Relaxed structures from a DFT study of these cases:
- an O vacancy with 2 N in place of 2 O beside it near the interface of amorphous HfO2 on amorphous InGaZn4O7
- an O vacancy near the interface of amorphous HfO2 on amorphous InGaZn4O7

They can include metastable forms and reference structures, such as a clean host or a free molecule. Learned potentials proposed many of the starting structures, and made any amorphous part.

A periodic cell (Ga11Hf40In11N2O154Zn44, charge +1, net moment 1 μB), relaxed in HSE06:
262
Lattice="11 0 0 0 11 0 0 0 26.5684" pbc="T T T"
O 4.388 8.556 0.013
O 10.924 7.066 0.517
O 2.944 6.406 0.571
In 1.441 2.502 0.82
O 6.737 8.892 0.869
O 9.686 9.441 0.864
Zn 7.313 7.032 1.045
Zn 0.091 10.769 1.004
O 1.851 9.945 1.219
O 6.13 5.48 1.302
Zn 2.819 8.324 1.269
Zn 5.879 1.709 1.388
O 1.294 4.457 1.419
O 5.141 10.899 1.457
In 7.941 10.419 1.555
Zn 4.361 5.944 1.918
Zn 3.284 0.013 2.04
O 10.825 1.526 1.999
Zn 10.129 7.85 2.157
O 7.756 1.332 2.291
O 2.561 1.785 2.432
Zn 5.487 9.095 2.438
O 5.317 3.123 2.563
O 8.838 4.004 2.628
Zn 6.848 4.239 2.661
O 8.394 7.143 2.741
Ga 9.25 2.246 2.762
O 4.136 7.778 2.753
Zn 1.43 5.108 3.185
O 7.005 9.845 3.548
O 3.409 5.381 3.591
O 0.072 6.432 3.634
Zn 0.926 1.734 3.717
In 3.671 3.113 3.719
O 10.216 9.086 3.902
O 3.923 10.524 3.905
In 8.985 5.577 4.044
Zn 5.731 0.144 4.352
O 1.663 3.442 4.368
Zn 8.177 8.555 4.401
O 9.886 1.735 4.499
Ga 3.57 7.067 4.453
O 7.032 4.687 4.581
O 2.139 8.313 4.649
Ga 0.351 7.867 4.764
Zn 10.075 10.809 4.825
O 4.905 1.991 5.084
Ga 2.712 10.02 5.131
O 1.229 0.257 5.176
Zn 6.284 3.238 5.557
O 8.127 7.024 5.612
O 4.96 7.354 5.588
O 9.95 4.814 5.776
Zn 0.97 4.53 5.868
Zn 6.368 6.055 5.85
Zn 9.489 2.919 6.091
O 8.933 10.171 6.24
O 2.244 5.886 6.341
O 6.053 10.753 6.309
O 10.921 7.772 6.525
Zn 5.374 8.908 6.669
Zn 4.559 1.057 6.762
Ga 1.065 1.265 6.762
O 7.75 2.221 6.8
O 3.499 9.801 6.794
O 0.354 2.927 6.935
Ga 7.705 0.289 7
O 5.47 4.548 6.963
In 9.369 6.375 7.2
Zn 3.693 5.188 7.441
O 2.732 1.175 7.554
Zn 10.323 9.366 7.578
O 10.884 0.295 7.794
Zn 1.548 7.121 7.773
O 7.904 5.159 8.233
O 6.308 8.079 8.242
O 5.222 1.918 8.447
In 6.691 3.424 8.436
Ga 2.651 10.367 8.428
O 10.965 5.806 8.601
O 1.392 8.951 8.597
Zn 0.623 3.962 8.668
O 2.607 4.082 8.835
O 9.352 7.982 8.839
O 7.549 10.899 8.798
O 3.363 6.784 8.873
Zn 3.312 2.31 9.15
Zn 4.564 8.221 9.305
Zn 5.792 0.37 9.448
Ga 0.07 0.914 9.539
In 6.683 6.268 9.475
O 4.17 10.107 9.558
In 7.773 9.06 9.695
O 1.807 0.311 9.873
O 10.892 2.655 9.885
O 5.297 4.767 10.019
Ga 10.128 6.501 10.145
In 3.268 5.39 10.419
O 7.355 3.044 10.518
O 10.183 10.653 10.534
In 0.81 9.341 10.585
O 5.928 7.8 10.71
O 8.323 6.308 10.867
O 3.839 2.084 11.014
O 0.256 7.487 11.21
Zn 5.436 3.306 11.336
O 5.994 0.31 11.379
O 10.422 4.957 11.375
Zn 8.574 4.344 11.451
Zn 0.402 3.334 11.609
In 3.884 10.959 11.627
O 8.091 9.212 11.738
Zn 7.443 1.628 11.786
O 2.176 4.437 11.932
O 3.799 6.571 12.185
O 2.049 9.929 12.17
Zn 9.378 10.749 12.254
Ga 5.349 7.54 12.414
Zn 2.725 2.508 12.519
Zn 8.315 7.46 12.535
Zn 0.22 6.036 12.81
Zn 2.787 8.269 12.784
O 4.651 9.201 12.891
Zn 6.707 10.245 12.884
O 0.829 2.045 12.998
N 5.596 3.392 13.289
O 8.337 3.872 13.321
N 8.126 0.812 13.39
O 3.801 0.752 13.62
Zn 2.87 5.3 13.569
O 6.558 6.786 13.562
O 9.716 7.026 13.774
O 1.652 7.151 13.793
O 10.394 10.046 13.771
Zn 1.265 10.998 13.777
Zn 6.758 4.824 13.961
Zn 0.194 8.388 14.316
Ga 8.372 2.38 14.433
O 2.921 3.183 14.371
O 7.163 9.238 14.466
O 0.018 4.723 14.571
Hf 4.646 2.272 14.834
Zn 4.11 10.076 14.822
Hf 0.824 2.847 14.974
O 2.058 9.508 15.084
Hf 8.889 9.986 15.228
O 3.099 5.7 15.395
O 1.232 0.939 15.519
Hf 9.729 5.942 15.525
O 9.887 2.373 15.561
Hf 6.702 7.596 15.644
O 4.454 8.256 15.633
O 7.637 5.582 15.662
Hf 2.45 7.551 15.894
O 5.067 0.6 15.979
O 7.359 2.873 15.999
O 0.388 7.23 16.088
O 8.72 7.974 16.082
O 4.87 3.755 16.199
O 8.032 0.299 16.387
O 10.519 9.661 16.424
O 1.633 3.471 16.751
O 5.64 6.5 17
Hf 1.341 10.539 17.012
Hf 3.271 4.676 17.125
O 6.377 9.053 17.143
Hf 6.486 4.639 17.307
Hf 8.827 2.086 17.366
Hf 6.206 0.033 17.513
O 2.647 8.997 17.502
O 9.768 5.98 17.577
Hf 10.299 7.995 17.731
O 3.05 6.581 17.76
Hf 4.591 8.144 17.913
O 10.439 0.921 18.093
O 2.179 0.969 18.1
O 10.147 3.422 18.284
Hf 0.956 2.442 18.498
O 7.643 3.417 18.533
O 4.83 4.44 18.529
O 4.829 10.092 18.701
O 7.757 0.737 18.775
O 8.756 8.8 18.834
O 0.261 9.596 18.755
O 7.454 5.999 18.86
O 2.305 4.042 19.115
O 5.297 1.68 19.208
Hf 9.1 4.92 19.319
O 0.575 7.144 19.309
Hf 9.514 10.671 19.588
O 5.484 7.614 19.711
Hf 4.22 3.312 20.064
Hf 7.589 7.698 20.099
Hf 1.687 5.701 20.265
Hf 4.434 0.065 20.389
Hf 1.18 8.854 20.409
O 0.788 2.053 20.48
Hf 7.236 2.097 20.466
O 2.494 10.385 20.531
O 9.129 1.31 20.742
O 10.869 4.763 20.655
O 8.984 6.511 20.843
O 2.711 7.518 20.797
O 8.551 3.755 20.91
O 5.879 3.55 21.091
O 10.954 10.416 21.097
O 3.435 1.703 21.154
O 3.464 4.934 21.233
O 8.424 9.635 21.216
O 6.268 0.462 21.254
Hf 10.244 2.809 21.576
Hf 4.684 7.459 21.616
O 4.743 9.524 21.77
Hf 1.679 0.756 21.866
O 0.01 7.993 22.024
O 6.747 8.021 22.019
O 1.327 5.848 22.346
Hf 10.079 5.987 22.508
O 5.73 5.945 22.58
Hf 6.628 10.036 22.618
O 7.48 2.329 22.712
O 1.625 3.116 22.837
Hf 9.906 9.832 22.819
O 10.859 1.192 22.893
Hf 6.527 4.104 22.981
O 1.67 9.703 23.008
Hf 2.867 4.535 23.132
O 10.271 4 23.214
O 8.216 5.471 23.385
O 3.608 7.363 23.355
Hf 1.578 7.672 23.419
O 4.59 3.477 23.623
O 8.922 8.124 23.643
O 8.293 10.807 23.577
O 2.367 0.953 23.813
Hf 7.09 7.091 24.005
O 5.702 0.536 24.186
O 6.103 8.879 24.403
Hf 0.502 2.402 24.505
O 10.962 6.69 24.461
Hf 7.695 1.46 24.622
O 10.757 9.662 24.73
Hf 4.069 1.839 24.836
O 2.439 5.656 24.769
Zn 9.141 4.081 24.918
O 9.515 2.044 25.035
O 7.221 3.576 24.969
Hf 1.844 10.37 25.044
O 5.624 6.063 25.186
O 2.098 8.336 25.272
Hf 3.923 7.079 25.396
O 2.392 2.913 25.53
Hf 9.856 8.059 25.608
O 3.673 -0.001 25.749
O 10.976 4.05 25.744
O 8.164 7.023 25.837
O 0.801 0.881 26.024
Hf 5.561 10.128 25.997
Zn 5.923 4.363 26.237
O 7.256 0.325 26.291
O 5.143 2.553 26.331
Hf 1.083 5.618 26.343

A periodic cell (Ga11Hf40In11N2O154Zn44), relaxed in HSE06:
262
Lattice="11 0 0 0 11 0 0 0 26.5684" pbc="T T T"
O 4.352 8.562 0.142
O 10.927 7.063 0.483
O 2.944 6.433 0.62
O 9.709 9.437 0.821
In 1.425 2.454 0.857
O 6.72 8.903 0.924
Zn 7.321 7.044 1.033
Zn 0.161 10.722 1.029
O 6.156 5.481 1.274
Zn 5.885 1.729 1.413
O 1.276 4.428 1.448
Zn 2.836 8.297 1.451
O 1.831 9.887 1.532
In 7.968 10.423 1.523
O 5.126 10.923 1.501
Zn 4.402 5.957 1.949
O 10.841 1.507 2.019
Zn 10.146 7.844 2.134
Zn 3.289 0.005 2.17
O 7.795 1.342 2.229
O 2.581 1.798 2.479
Zn 5.502 9.08 2.52
O 5.353 3.158 2.564
O 8.859 4.02 2.651
Zn 6.872 4.291 2.684
O 8.413 7.141 2.725
Ga 9.267 2.26 2.765
O 4.199 7.729 2.875
Zn 1.445 5.087 3.215
O 3.435 5.329 3.578
O 0.088 6.446 3.619
O 7.03 9.882 3.571
In 3.709 3.13 3.737
Zn 0.945 1.746 3.751
O 10.2 9.096 3.911
O 3.962 10.523 4.016
In 9.028 5.594 4.08
Zn 8.176 8.534 4.349
Zn 5.767 0.156 4.415
O 1.691 3.446 4.433
O 9.891 1.767 4.506
O 7.078 4.748 4.614
Ga 3.572 6.945 4.6
O 2.16 8.288 4.597
Ga 0.367 7.889 4.742
Zn 10.063 10.832 4.81
O 5.001 2.01 5.054
O 1.221 0.224 5.154
Ga 2.707 9.974 5.174
Zn 6.357 3.275 5.56
O 8.242 7.069 5.612
O 5.033 7.299 5.659
O 10.024 4.847 5.81
Zn 1.029 4.563 5.946
Zn 6.487 6.04 6.043
Zn 9.528 2.953 6.12
O 2.398 5.981 6.194
O 8.932 10.297 6.27
O 6.001 10.778 6.394
O 0.091 7.832 6.552
Ga 1.117 1.246 6.735
Zn 5.343 8.903 6.694
Zn 4.668 1.25 6.802
O 7.753 2.281 6.836
O 5.396 4.441 6.949
O 3.313 9.466 6.871
O 0.393 2.897 6.962
Ga 7.674 0.357 7.053
In 9.438 6.455 7.254
O 2.829 1.089 7.405
Zn 3.689 5.179 7.465
Zn 1.969 7.573 7.466
Zn 10.292 9.42 7.526
O 0.061 0.216 7.829
O 7.681 5.359 8.024
O 6.312 8.165 8.278
In 6.643 3.506 8.498
Ga 2.707 10.431 8.484
O 5.189 1.973 8.554
O 10.673 5.527 8.678
O 9.395 8.125 8.734
Zn 0.513 3.79 8.815
O 2.506 4.111 8.8
O 3.398 6.878 8.772
O 1.505 9.026 8.786
O 7.552 10.996 8.856
Zn 3.221 2.322 9.181
Zn 4.58 8.314 9.354
In 6.623 6.33 9.504
Zn 5.841 0.475 9.595
Ga 0.195 0.796 9.59
In 7.827 9.106 9.624
O 4.227 10.198 9.598
O 2.04 0.644 9.839
O 10.74 2.47 9.964
O 5.118 4.949 10.003
In 3.068 5.539 10.344
Ga 10.076 6.054 10.307
O 7.187 3.3 10.561
In 0.63 9.016 10.631
O 10.287 10.556 10.582
O 5.939 7.88 10.75
O 8.278 6.336 10.879
O 3.724 2.316 11.092
O 0.281 7.127 11.182
Zn 5.244 3.582 11.388
O 5.864 0.424 11.543
O 10.211 4.612 11.513
In 3.658 0.167 11.582
O 8.084 9.309 11.689
Zn 8.289 4.429 11.757
Zn 10.251 2.613 11.853
O 1.98 4.735 11.908
O 3.735 6.63 12.121
O 1.918 9.906 12.056
Zn 6.976 1.921 12.159
Zn 2.269 2.838 12.22
Zn 9.298 10.88 12.252
Ga 5.283 7.515 12.403
Zn 8.293 7.538 12.527
Zn 6.481 10.015 12.689
Zn 0.316 5.726 12.78
Zn 2.77 8.355 12.792
N 8.746 1.665 12.86
O 4.605 9.198 12.884
O 0.75 1.964 13.016
N 5.765 3.204 13.248
Zn 2.896 5.381 13.544
O 3.606 0.708 13.63
O 6.48 6.784 13.559
O 9.726 7.015 13.68
Zn 1.267 0.045 13.768
O 8.523 4.454 13.766
O 1.668 7.214 13.8
O 10.242 10.04 13.793
Zn 6.573 4.767 14.088
O 2.839 3.303 14.178
Zn 0.131 8.345 14.215
O 7.17 9.307 14.341
Ga 8.551 2.691 14.45
Hf 4.543 2.345 14.633
O 0.116 4.734 14.551
Zn 4.05 10.137 14.821
Hf 0.899 2.873 14.961
O 1.985 9.543 15.081
Hf 9.566 5.827 15.324
Hf 8.879 9.874 15.306
O 3.144 5.765 15.372
O 1.206 0.963 15.558
Hf 6.588 7.623 15.602
O 4.404 8.32 15.64
O 9.979 2.525 15.657
O 7.447 5.676 15.712
O 5.091 0.695 15.858
Hf 2.356 7.568 15.867
O 0.334 7.173 16.036
O 8.651 7.91 16
O 7.511 3.024 16.056
O 4.903 3.794 16.081
O 8.043 0.383 16.25
O 10.494 9.584 16.452
O 1.727 3.463 16.749
O 5.568 6.553 17.032
O 6.378 9.125 17.044
Hf 1.276 10.55 17.017
Hf 3.324 4.714 17.077
Hf 6.516 4.673 17.319
Hf 6.194 0.085 17.388
Hf 8.86 2.108 17.375
O 9.668 5.856 17.458
O 2.574 8.992 17.497
Hf 10.265 7.854 17.67
O 3.011 6.589 17.763
Hf 4.532 8.174 17.871
O 10.498 0.887 18.034
O 2.202 0.936 18.122
O 10.16 3.369 18.429
Hf 1.001 2.432 18.473
O 4.834 4.404 18.488
O 7.639 3.4 18.572
O 4.798 10.142 18.58
O 7.764 0.702 18.697
O 8.7 8.737 18.708
O 0.189 9.524 18.745
O 7.43 5.994 18.871
O 2.311 4.033 19.133
O 5.306 1.69 19.186
Hf 9.077 4.92 19.329
O 0.523 7.078 19.276
Hf 9.501 10.604 19.513
O 5.491 7.694 19.693
Hf 4.212 3.316 20.046
Hf 7.593 7.741 20.099
Hf 1.688 5.695 20.246
Hf 4.406 0.055 20.291
Hf 7.216 2.053 20.424
Hf 1.16 8.839 20.36
O 2.468 10.369 20.425
O 0.826 2.084 20.477
O 9.12 1.279 20.677
O 10.843 4.777 20.679
O 2.706 7.527 20.725
O 8.491 3.758 20.95
O 8.948 6.503 20.86
O 3.43 1.677 21.103
O 5.863 3.497 21.093
O 8.542 9.502 21.054
O 10.963 10.424 21.084
O 6.25 0.378 21.193
O 3.544 5.034 21.166
Hf 10.224 2.79 21.512
Hf 4.67 7.432 21.56
Hf 1.677 0.713 21.799
O 4.606 9.521 21.76
O 0.01 7.989 21.99
O 6.688 8.12 22.062
O 1.35 5.881 22.324
O 5.792 5.934 22.528
Hf 10.099 5.965 22.49
O 7.463 2.244 22.696
Hf 9.794 9.738 22.711
O 10.926 1.291 22.836
Hf 6.331 10.111 22.754
Hf 6.608 4.071 22.936
O 1.768 9.703 22.927
O 1.809 3.295 22.985
Hf 3.04 4.723 23.132
O 10.309 3.967 23.179
O 3.581 7.196 23.304
O 8.235 5.446 23.426
Hf 1.568 7.696 23.39
O 8.192 10.719 23.493
O 8.918 8.049 23.587
O 4.664 3.512 23.653
O 2.364 0.998 23.756
Hf 7.056 7.089 23.961
O 5.636 0.502 24.172
O 10.989 6.689 24.437
Hf 0.576 2.464 24.454
O 5.917 8.811 24.477
Hf 7.741 1.422 24.6
O 10.779 9.602 24.598
Hf 4.038 1.896 24.845
O 7.251 3.528 24.946
Zn 9.166 4.052 24.889
O 2.48 5.648 24.857
Hf 1.837 10.403 24.929
O 9.548 2.002 24.969
O 5.598 6.061 25.167
O 2.171 8.394 25.211
Hf 3.921 7.132 25.433
O 2.404 2.863 25.631
Hf 9.866 8.048 25.564
O 3.63 0.009 25.74
O 10.98 4.045 25.734
O 8.14 7.088 25.811
O 0.807 0.827 26.011
Hf 5.492 10.125 26.086
O 7.246 0.273 26.243
Zn 5.941 4.36 26.198
O 5.176 2.533 26.322
Hf 1.103 5.592 26.382

A periodic cell (Ga11Hf40In11N2O154Zn44), relaxed in HSE06:
262
Lattice="11 0 0 0 11 0 0 0 26.5684" pbc="T T T"
O 4.331 8.571 0.132
O 10.918 7.075 0.484
O 2.926 6.439 0.624
In 1.408 2.462 0.849
O 9.686 9.44 0.819
O 6.696 8.892 0.92
Zn 7.302 7.038 1.037
Zn 0.129 10.733 1.015
O 6.129 5.476 1.3
Zn 5.879 1.718 1.393
O 1.267 4.435 1.431
Zn 2.805 8.306 1.424
O 1.805 9.896 1.504
In 7.942 10.408 1.536
O 5.119 10.918 1.482
O 10.823 1.508 2.012
Zn 4.378 5.975 1.965
Zn 3.276 0.012 2.115
Zn 10.136 7.857 2.131
O 7.771 1.329 2.252
O 2.562 1.792 2.465
Zn 5.468 9.088 2.515
O 5.336 3.109 2.588
O 8.842 4.003 2.634
Zn 6.847 4.248 2.676
O 8.407 7.145 2.727
Ga 9.251 2.243 2.765
O 4.147 7.747 2.878
Zn 1.444 5.102 3.183
O 3.421 5.343 3.608
O 0.093 6.453 3.613
O 7.022 9.867 3.559
Zn 0.93 1.734 3.737
In 3.687 3.111 3.744
O 10.204 9.105 3.896
In 8.999 5.585 4.04
O 3.97 10.53 3.951
Zn 5.768 0.176 4.382
O 1.665 3.447 4.381
Zn 8.189 8.564 4.391
O 9.887 1.742 4.504
O 7.05 4.691 4.597
Ga 3.514 6.981 4.603
Ga 0.355 7.895 4.743
O 2.142 8.329 4.679
Zn 10.084 10.82 4.845
O 4.928 2.008 5.124
O 1.253 0.27 5.192
Ga 2.735 10.023 5.152
Zn 6.304 3.258 5.624
O 8.147 7.037 5.602
O 4.957 7.33 5.672
O 9.986 4.839 5.769
Zn 1.013 4.569 5.863
Zn 6.399 6.061 5.878
Zn 9.52 2.941 6.097
O 2.342 5.951 6.243
O 8.958 10.183 6.269
O 6.088 10.758 6.325
O 10.947 7.776 6.51
Zn 5.393 8.919 6.692
Zn 4.595 1.046 6.802
Ga 1.101 1.293 6.771
O 7.794 2.238 6.832
O 3.522 9.828 6.82
O 0.393 2.96 6.92
Ga 7.732 0.306 7.03
O 5.521 4.561 7.011
In 9.388 6.398 7.198
Zn 3.754 5.249 7.452
O 2.757 1.202 7.585
Zn 10.377 9.381 7.585
O 10.903 0.331 7.784
Zn 1.568 7.159 7.755
O 7.934 5.191 8.245
O 6.335 8.097 8.267
O 5.271 1.94 8.466
In 6.772 3.423 8.524
Ga 2.665 10.391 8.458
O -0.001 5.823 8.579
O 1.375 8.986 8.585
Zn 0.636 3.977 8.662
O 2.619 4.144 8.779
O 3.352 6.842 8.842
O 9.387 7.996 8.826
O 7.554 10.918 8.82
Zn 3.369 2.393 9.118
Zn 4.58 8.262 9.325
Ga 0.076 0.922 9.538
In 6.684 6.28 9.493
Zn 5.859 0.461 9.563
O 4.193 10.149 9.573
In 7.812 9.071 9.678
O 1.795 0.292 9.901
O 10.92 2.665 9.859
O 5.236 4.838 10.017
Ga 10.122 6.477 10.137
In 3.203 5.454 10.403
O 10.157 10.671 10.516
O 7.317 3.087 10.607
In 0.767 9.339 10.594
O 5.899 7.801 10.733
O 8.319 6.341 10.861
O 3.801 2.125 10.983
O 0.295 7.45 11.169
O 10.379 4.95 11.345
Zn 5.351 3.439 11.358
O 5.929 0.337 11.482
Zn 8.543 4.319 11.537
Zn 0.354 3.336 11.606
In 3.808 10.993 11.614
O 8.092 9.236 11.717
O 2.113 4.475 11.892
O 3.746 6.572 12.184
O 2.019 9.92 12.163
Zn 9.326 10.905 12.211
Zn 6.983 1.807 12.326
Ga 5.303 7.513 12.424
Zn 2.684 2.541 12.485
Zn 8.285 7.468 12.525
Zn 0.229 6.026 12.781
Zn 2.763 8.284 12.798
Zn 6.648 10.131 12.806
O 4.624 9.191 12.903
O 0.791 2.06 12.988
N 5.73 3.163 13.252
N 8.234 0.847 13.531
O 8.526 4.058 13.499
O 3.674 0.776 13.602
Zn 2.818 5.297 13.573
O 6.519 6.747 13.552
O 9.698 6.999 13.731
O 10.388 10.041 13.683
Zn 1.234 0.004 13.763
O 1.624 7.184 13.802
Zn 6.713 4.729 13.943
O 2.879 3.256 14.327
Zn 0.117 8.382 14.31
O 7.153 9.239 14.419
Ga 8.448 2.477 14.5
O 0.117 4.76 14.517
Hf 4.63 2.324 14.738
Zn 4.068 10.109 14.82
Hf 0.85 2.88 14.963
O 2.03 9.537 15.105
Hf 8.849 10.091 15.111
O 3.096 5.737 15.391
Hf 9.671 5.855 15.435
O 1.166 0.957 15.505
O 7.567 5.58 15.646
Hf 6.692 7.582 15.62
O 9.926 2.54 15.676
O 4.402 8.283 15.653
O 5.1 0.62 15.887
Hf 2.388 7.563 15.895
O 8.694 7.929 16.02
O 7.412 2.932 16.082
O 4.888 3.792 16.14
O 0.341 7.196 16.059
O 10.458 9.66 16.34
O 8.056 0.337 16.393
O 1.65 3.487 16.762
O 5.622 6.515 17
Hf 1.272 10.544 16.984
Hf 3.288 4.697 17.101
O 6.368 9.067 17.086
Hf 6.496 4.645 17.293
Hf 6.216 0.031 17.425
Hf 8.826 2.122 17.422
O 9.706 5.911 17.509
O 2.576 8.989 17.521
Hf 10.195 7.966 17.629
O 3.036 6.584 17.769
Hf 4.561 8.162 17.868
O 10.452 0.92 18.073
O 2.165 0.956 18.071
O 10.137 3.403 18.432
Hf 0.967 2.443 18.481
O 4.827 4.418 18.506
O 7.624 3.435 18.588
O 4.808 10.121 18.622
O 8.672 8.791 18.745
O 0.165 9.561 18.692
O 7.724 0.732 18.769
O 7.439 6.034 18.87
O 2.296 4.048 19.136
O 5.274 1.708 19.216
Hf 9.063 4.952 19.347
O 0.523 7.117 19.276
Hf 9.472 10.643 19.535
O 5.474 7.664 19.703
Hf 4.199 3.333 20.059
Hf 7.572 7.749 20.112
Hf 1.665 5.724 20.247
Hf 4.394 0.067 20.312
Hf 1.141 8.855 20.324
O 2.451 10.392 20.419
O 0.809 2.095 20.481
Hf 7.196 2.076 20.461
O 9.105 1.305 20.711
O 10.832 4.801 20.686
O 2.672 7.555 20.768
O 8.934 6.526 20.881
O 8.483 3.78 20.966
O 3.41 1.692 21.122
O 5.846 3.524 21.113
O 8.488 9.546 21.097
O 10.941 10.428 21.066
O 6.226 0.409 21.226
O 3.527 5.065 21.173
Hf 10.216 2.814 21.524
Hf 4.654 7.431 21.57
Hf 1.663 0.727 21.805
O 4.609 9.524 21.763
O 10.996 8.012 21.984
O 6.673 8.107 22.065
O 1.33 5.892 22.332
Hf 10.085 5.984 22.506
O 5.771 5.939 22.555
O 7.444 2.262 22.714
Hf 9.791 9.757 22.717
Hf 6.358 10.104 22.741
O 10.907 1.291 22.841
O 1.745 9.732 22.93
O 1.778 3.295 22.968
Hf 6.586 4.085 22.96
Hf 3.011 4.723 23.13
O 10.295 3.982 23.192
O 3.569 7.206 23.316
O 8.222 5.452 23.441
Hf 1.563 7.72 23.367
O 8.194 10.733 23.523
O 8.908 8.06 23.593
O 4.639 3.519 23.659
O 2.349 1.01 23.764
Hf 7.046 7.093 23.975
O 5.633 0.498 24.179
O 10.986 6.705 24.436
Hf 0.558 2.47 24.455
O 5.923 8.817 24.473
Hf 7.723 1.43 24.614
O 10.765 9.618 24.609
Hf 4.025 1.896 24.844
Zn 9.147 4.062 24.899
O 2.476 5.64 24.862
Hf 1.821 10.411 24.935
O 9.532 2.015 24.978
O 7.232 3.538 24.967
O 5.589 6.073 25.189
O 2.154 8.399 25.202
Hf 3.903 7.132 25.433
O 2.389 2.87 25.623
Hf 9.855 8.058 25.566
O 3.616 0.015 25.744
O 10.964 4.053 25.737
O 8.134 7.086 25.821
O 0.789 0.84 26.01
Hf 5.484 10.128 26.071
Zn 5.916 4.368 26.21
O 7.231 0.286 26.262
O 5.153 2.543 26.328
Hf 1.086 5.603 26.368
